Relaxed crystal structures

Nb18Al6C12O (P-62m), no spin, relaxed in r2SCAN:
{"group": "P-62m", "cell": {"a": 5.408, "c": 19.215}, "sites": [["O", "1a", 0, 0, 0], ["Al", "3f", 0.3571, 0, 0], ["Nb", "2e", 0, 0, 0.1167], ["Nb", "4h", "1/3", "2/3", 0.118], ["C", "6i", 0.6689, 0, 0.1819], ["Nb", "6i", 0.333, 0, 0.2505], ["C", "2e", 0, 0, 0.3196], ["C", "4h", "1/3", "2/3", 0.3193], ["Nb", "6i", 0.6666, 0, 0.3835], ["Al", "3g", 0.333, 0, 0.5]]}
